Relaxed surfaces of TaGaNi (F-43m)

Miller indices refer to the conventional cell with roughly a = 5.7 Å. A slab's termination, or an adsorbate's site, needn't be the most stable one. Unless it was free, the lattice is the bulk crystal's, which may come from another functional.

A (111) slab (5 Ga, 5 Ni and 5 Ta atoms), relaxed in r2SCAN with the first 5 atoms held:
15
Lattice="4.0299 0 0 -2.0149 3.49 0 0 0 29.7068" pbc="T T F"
Ta 0 2.327 12.386
Ga 0 0 14.031
Ni 0 2.327 14.853
Ta 2.015 1.163 15.676
Ga 0 2.327 17.321
Ga 0 2.327 7.69
Ni 2.015 1.163 8.317
Ta 0 0 9.078
Ga 2.015 1.163 10.756
Ni 0 0 11.584
Ni 2.015 1.163 18.159
Ta 0 0 18.967
Ga 2.015 1.163 20.611
Ni 0 0 21.489
Ta 0 2.327 22.166

A (100) slab (10 Ga, 10 Ni and 10 Ta atoms), relaxed in r2SCAN:
30
Lattice="5.6991 0 0 0 5.6991 0 0 0 29.1478" pbc="T T F"
Ni 1.425 4.274 7.591
Ga 2.886 0.037 8.779
Ga 5.663 2.813 8.779
Ta 5.661 0.039 8.934
Ta 2.888 2.811 8.934
Ni 1.425 1.425 10.323
Ni 4.274 4.274 10.323
Ta 2.849 0 11.729
Ga 5.699 0 11.73
Ta 0.001 2.85 11.729
Ga 2.85 2.849 11.73
Ni 4.274 1.425 13.141
Ni 1.425 4.274 13.145
Ta 0.001 0 14.574
Ga 2.851 0 14.574
Ta 2.848 2.85 14.574
Ga 5.698 2.85 14.574
Ni 1.425 1.425 16.002
Ni 4.274 4.274 16.006
Ta 2.849 0 17.419
Ga 5.699 0 17.418
Ta 0.001 2.849 17.419
Ga 2.85 2.85 17.418
Ni 4.274 1.425 18.824
Ni 1.425 4.274 18.825
Ta 2.888 2.888 20.214
Ta 5.661 5.66 20.214
Ga 5.663 2.886 20.369
Ga 2.886 5.663 20.369
Ni 1.425 1.425 21.557

A (331) slab (20 Ga, 20 Ni and 20 Ta atoms), relaxed in r2SCAN with the first 22 atoms held:
60
Lattice="8.0598 0 0 2.0149 8.783 0 0 0 27.9747" pbc="T T F"
Ga 2.015 6.934 12.026
Ga 6.045 6.934 12.026
Ni 4.03 5.547 12.353
Ni 8.06 5.547 12.353
Ta 2.015 4.16 12.68
Ta 6.045 4.16 12.68
Ga 2.015 1.387 13.334
Ga 6.045 1.387 13.334
Ni 0 0 13.66
Ni 4.03 0 13.66
Ta 4.03 7.396 13.987
Ta 8.06 7.396 13.987
Ga 4.03 4.623 14.641
Ga 8.06 4.623 14.641
Ni 2.015 3.236 14.968
Ni 6.045 3.236 14.968
Ta 4.03 1.849 15.295
Ta 8.06 1.849 15.295
Ga 2.015 7.858 15.949
Ga 6.045 7.858 15.949
Ni 4.03 6.472 16.275
Ni 8.06 6.472 16.275
Ga 1.997 5.892 8.254
Ga 6.064 5.882 8.301
Ni 8.061 4.484 8.488
Ni 4.028 4.657 8.525
Ta 2.141 3.214 8.731
Ta 5.914 3.202 8.728
Ta 8.063 1.669 8.819
Ga 2.208 0.406 9.201
Ga 5.87 0.394 9.22
Ni 2.007 7.921 9.667
Ni 6.055 7.826 9.772
Ta 4.004 6.548 10.047
Ta 8.086 6.489 10.007
Ga 4.031 3.718 10.748
Ga 8.059 3.716 10.742
Ni 1.998 2.303 11
Ni 6.063 2.304 11.002
Ta 4.031 0.927 11.342
Ta 8.061 0.887 11.422
Ta 2.014 5.07 16.541
Ta 6.047 5.059 16.638
Ga 1.998 2.341 17.247
Ga 6.064 2.291 17.231
Ni 4.019 1.012 17.549
Ni 8.072 0.879 17.61
Ta 4.134 8.384 17.924
Ta 7.953 8.387 17.915
Ni 6.039 3.987 18.834
Ga 4.282 5.512 18.82
Ga 7.808 5.51 18.804
Ta 2.016 6.768 18.765
Ni 2.018 4.217 18.858
Ta 8.111 2.756 19.141
Ta 3.97 2.768 19.166
Ga 4.034 0.163 20.002
Ni 4.033 7.626 20.13
Ni 8.041 7.607 20.119
Ga 8.026 0.334 20.175

A (110) slab (8 Ga, 8 Ni and 8 Ta atoms), relaxed in r2SCAN:
24
Lattice="4.0299 0 0 0 5.6991 0 0 0 29.0046" pbc="T T F"
Ni 2.015 1.359 7.516
Ga 0 2.721 7.489
Ta 0 5.686 7.494
Ta 2.015 2.864 9.448
Ni 0 4.304 9.449
Ga 2.015 0.009 9.478
Ta 0 0.03 11.482
Ni 2.015 1.446 11.482
Ga 0 2.875 11.477
Ga 2.015 0.025 13.497
Ta 2.015 2.874 13.495
Ni 0 4.302 13.493
Ta 0 0.024 15.51
Ni 2.015 1.452 15.512
Ga 0 2.875 15.507
Ga 2.015 0.025 17.527
Ta 2.015 2.88 17.523
Ni 0 4.295 17.523
Ga 0 2.859 19.527
Ta 0 0.014 19.556
Ni 2.015 1.455 19.555
Ta 2.015 2.837 21.51
Ni 0 4.208 21.489
Ga 2.015 5.571 21.516
